Relaxed point defects in VTi2Os3 (P-3m1)

Each is one defect in a periodic cell, named by the atoms that it adds and removes. Nearby atoms may have rearranged, and its site needn't be the most stable one. Unless it was free, the lattice is the bulk crystal's, which may come from another functional.

One interstitial H atom (HOs24Ti16V8, net moment 0.6 μB), relaxed in r2SCAN with the lattice free:
49
Lattice="8.6234 0 0 0 -0.0506 -10.5939 12.9351 7.4709 -10.5581" pbc="T T T"
Ti 19.405 6.188 -19.392
Os 12.943 7.416 -18.509
Os 17.243 7.416 -18.509
Ti 12.966 4.936 -17.604
Ti 17.22 4.936 -17.604
Os 15.093 6.193 -16.718
Os 19.405 6.21 -16.694
V 12.938 7.442 -15.864
V 17.248 7.442 -15.864
V 10.782 3.676 -15.83
Os 8.63 4.927 -14.989
Os 12.933 4.927 -14.989
Ti 10.782 6.175 -14.085
Ti 15.093 6.161 -14.092
Os 6.47 3.665 -13.217
Os 10.782 3.66 -13.224
Os 12.938 7.419 -13.214
Os 17.249 7.419 -13.214
Ti 8.644 4.902 -12.313
Ti 12.919 4.902 -12.313
Os 4.32 2.394 -11.457
Os 8.62 2.394 -11.457
Os 15.093 6.131 -11.455
Os 10.782 6.183 -11.429
V 6.47 3.66 -10.56
V 12.915 7.419 -10.576
V 17.271 7.419 -10.576
V 10.782 3.628 -10.499
Os 2.158 0.96 -9.866
Os 6.47 1.196 -9.715
Os 8.624 4.953 -9.687
Os 12.939 4.953 -9.687
H 10.782 2.436 -8.85
Ti 8.686 2.452 -8.822
Ti 12.877 2.452 -8.822
Ti 15.093 6.157 -8.792
Os 6.47 3.688 -7.93
Os 10.782 3.882 -7.783
Ti 6.47 1.224 -7.065
Ti 10.782 1.226 -7.088
Os 4.306 2.472 -6.143
Os 8.634 2.472 -6.143
V 6.47 3.712 -5.272
Os 2.158 1.207 -4.446
Os 6.47 1.208 -4.424
Ti 4.324 2.466 -3.52
Ti 8.616 2.466 -3.52
Ti 2.158 1.213 -1.808
Ti 6.47 1.212 -1.763
